Relaxed surfaces of Rb4Hf4Ge3O16 (R3m)

Miller indices refer to the conventional cell with roughly a = 11.6 Å, c = 14.4 Å. A slab's termination, or an adsorbate's site, needn't be the most stable one. Unless it was free, the lattice is the bulk crystal's, which may come from another functional.

A (10-11) slab (6 Ge, 8 Hf, 32 O and 8 Rb atoms), relaxed in r2SCAN with the first 25 atoms held:
54
Lattice="8.2095 0 0 -0.0978 8.2089 0 0 0 30.4686" pbc="T T F"
O 3.125 1.105 12.069
O 0.952 3.265 12.098
O 7.044 5.071 12.069
O 4.858 7.218 12.098
O 7.2 0.998 12.16
O 0.813 7.309 12.187
Rb 3.569 4.586 12.84
Ge 4.047 0.086 13.162
Ge 8.074 4.161 13.162
O 0.893 1.02 14.085
O 7.102 7.304 14.085
O 4.958 1.148 14.212
Hf 7.019 1.176 14.239
O 7.022 3.238 14.212
O 0.934 5.096 14.193
O 3.028 7.214 14.193
Hf 0.998 7.126 14.31
Rb 5.054 3.118 16.158
O 7.022 1.173 16.301
O 0.854 7.269 16.353
Ge 8.074 0.134 17.237
Rb 0.127 4.643 17.665
Rb 3.471 8.027 17.665
O 0.934 1.176 18.159
O 6.946 7.261 18.159
O 0.8 7.322 7.983
O 6.88 1.314 8.29
Ge 8.037 0.171 8.813
Rb 0.092 4.89 8.906
Rb 3.223 8.058 8.906
O 0.961 1.106 9.939
O 7.017 7.234 9.939
Rb 5.79 2.391 10.382
Hf 1.105 1.212 11.883
Hf 6.913 7.09 11.883
Hf 1.046 1.392 20.126
Hf 6.732 7.146 20.126
O 7.088 1.108 20.332
O 0.852 3.369 20.349
O 4.753 7.317 20.349
O 0.712 7.408 20.335
O 3.019 1.19 20.351
O 6.958 5.176 20.351
Ge 3.942 0.156 21.435
Ge 8.002 4.266 21.435
Rb 3.899 4.26 21.921
O 0.765 1.099 22.303
Hf 6.895 1.299 22.256
Hf 0.896 7.227 22.256
O 7.022 7.431 22.303
O 4.899 1.215 22.43
O 6.955 3.296 22.43
O 0.834 5.231 22.442
O 2.891 7.312 22.442

A (10-11) slab (6 Ge, 8 Hf, 32 O and 8 Rb atoms), relaxed in r2SCAN with the first 25 atoms held:
54
Lattice="8.2095 0 0 -0.0978 8.2089 0 0 0 32.2648" pbc="T T F"
Rb 3.667 4.489 12.646
Ge -0.038 4.065 12.967
Ge 4.047 8.198 12.967
O 0.99 0.924 13.89
O 7.2 7.208 13.89
O 5.055 1.052 14.017
Hf 7.117 1.079 14.044
O 7.12 3.141 14.017
O 1.032 4.999 13.999
O 3.125 7.118 13.999
Hf 1.096 7.029 14.116
Rb 5.152 3.022 15.964
O 7.12 1.076 16.106
O 0.952 7.172 16.158
Ge 8.172 0.037 17.042
Rb 0.225 4.546 17.47
Rb 3.569 7.93 17.47
O 1.032 1.08 17.964
O 7.044 7.164 17.964
Hf 1.096 1.221 19.993
Hf 6.904 7.098 19.993
O 3.125 1.105 20.083
O 0.952 3.265 20.111
O 7.044 5.071 20.083
O 4.858 7.218 20.111
O 1.974 6.162 9.179
Rb 0.109 4.033 9.336
Rb 4.08 8.052 9.336
O 1.296 0.761 9.814
O 7.366 6.904 9.814
Ge 0.894 7.229 9.911
Hf 1.213 1.227 11.826
Hf 6.899 6.981 11.826
O 0.941 7.182 11.827
O 7.33 0.869 11.938
O 3.221 1.042 11.92
O 1.039 3.211 11.854
O 7.108 4.976 11.92
O 4.913 7.131 11.854
O 7.286 0.912 20.07
O 0.92 7.203 20.073
Ge 4.092 0.102 21.192
Rb 4.185 3.977 21.241
Ge 8.058 4.116 21.192
O 0.966 0.909 22.049
Hf 1.094 7.031 22.02
O 7.215 7.232 22.049
O 5.038 1.166 22.175
O 7.006 3.158 22.175
O 0.932 5.053 22.204
O 3.07 7.217 22.204
Hf 7.094 1.102 22.508
O 7.081 1.115 24.368
Rb 5.317 2.858 24.826
